Relaxed surfaces of Ca4ZnO5 (I4/m)

Miller indices refer to the conventional cell with roughly a = 7.4 Å, c = 4.7 Å. A slab's termination, or an adsorbate's site, needn't be the most stable one. Unless it was free, the lattice is the bulk crystal's, which may come from another functional.

A (001) slab (20 Ca, 25 O and 5 Zn atoms), relaxed in r2SCAN with the first 10 atoms held:
50
Lattice="7.394 0 0 0 7.394 0 0 0 24.4894" pbc="T T F"
O 0 0 12.245
Ca 2.188 0.744 12.245
O 4.39 1.566 12.245
Ca 6.65 2.188 12.245
O 1.566 3.004 12.245
Zn 3.697 3.697 12.245
O 5.828 4.39 12.245
Ca 0.744 5.206 12.245
O 3.004 5.828 12.245
Ca 5.206 6.65 12.245
Ca 2.227 0.793 7.509
Ca 6.601 2.227 7.509
Ca 0.793 5.167 7.509
Ca 5.167 6.601 7.509
O 0 0 7.598
O 4.396 1.571 7.558
O 1.571 2.998 7.558
O 5.823 4.396 7.558
O 2.998 5.823 7.558
Zn 3.697 3.697 7.765
Zn 0 0 9.74
O 2.151 0.705 9.851
Ca 4.452 1.492 9.886
O 6.689 2.151 9.851
Ca 1.492 2.942 9.886
O 3.697 3.697 9.887
Ca 5.902 4.452 9.886
O 0.705 5.243 9.851
Ca 2.942 5.902 9.886
O 5.243 6.689 9.851
O 2.151 0.705 14.639
Ca 4.452 1.492 14.603
O 6.689 2.151 14.639
Ca 1.492 2.942 14.603
O 3.697 3.697 14.602
Ca 5.902 4.452 14.603
O 0.705 5.243 14.639
Ca 2.942 5.902 14.603
O 5.243 6.689 14.639
Zn 0 0 14.749
Zn 3.697 3.697 16.725
O 0 0 16.891
O 4.396 1.571 16.931
O 1.571 2.998 16.931
O 5.823 4.396 16.931
O 2.998 5.823 16.931
Ca 2.227 0.793 16.981
Ca 6.601 2.227 16.981
Ca 0.793 5.167 16.981
Ca 5.167 6.601 16.981

A (130) slab (20 Ca, 25 O and 5 Zn atoms), relaxed in r2SCAN with the first 10 atoms held:
50
Lattice="4.7347 0 0 2.3674 11.691 0 0 0 24.5685" pbc="T T F"
O 4.735 2.355 12.186
Ca 4.735 0.014 12.312
Ca 2.367 2.324 12.257
Ca 4.735 4.704 12.27
O 2.367 4.774 12.301
Zn 2.367 7.015 12.284
O 4.735 7.015 12.284
O 2.367 9.255 12.268
Ca 4.735 9.325 12.299
O 4.735 11.674 12.382
Ca 2.367 7.129 7.52
O 2.367 4.684 7.559
Ca 4.735 4.663 7.597
O 4.735 7.228 7.632
O 4.735 11.487 7.619
Ca 2.367 11.581 7.558
Ca 2.367 2.307 7.652
O 4.735 2.31 7.74
O 2.367 9.352 7.691
Zn 4.735 9.354 7.87
Ca 2.367 0.024 9.94
O 4.735 0.093 9.938
O 2.367 2.329 9.914
Zn 4.735 2.297 9.888
O 4.735 4.605 9.885
Ca 2.367 4.661 9.938
O 4.735 9.37 9.946
O 2.367 7.003 10.009
Ca 4.735 7.015 9.968
Ca 2.367 9.331 9.956
O 2.367 2.246 14.63
Ca 4.735 2.314 14.629
Ca 2.367 4.698 14.613
O 4.735 4.659 14.623
O 2.367 7.026 14.56
Ca 4.735 7.014 14.6
Ca 2.367 9.368 14.631
Zn 2.367 0.041 14.68
O 4.735 0.009 14.655
O 4.735 9.424 14.683
Zn 4.735 4.676 16.698
O 2.367 0.028 16.828
Ca 4.735 0.031 16.917
O 4.735 2.542 16.949
O 2.367 4.678 16.877
O 4.735 6.801 16.936
Ca 2.367 2.448 17.011
Ca 2.367 6.9 17.048
O 2.367 9.345 17.009
Ca 4.735 9.367 16.971
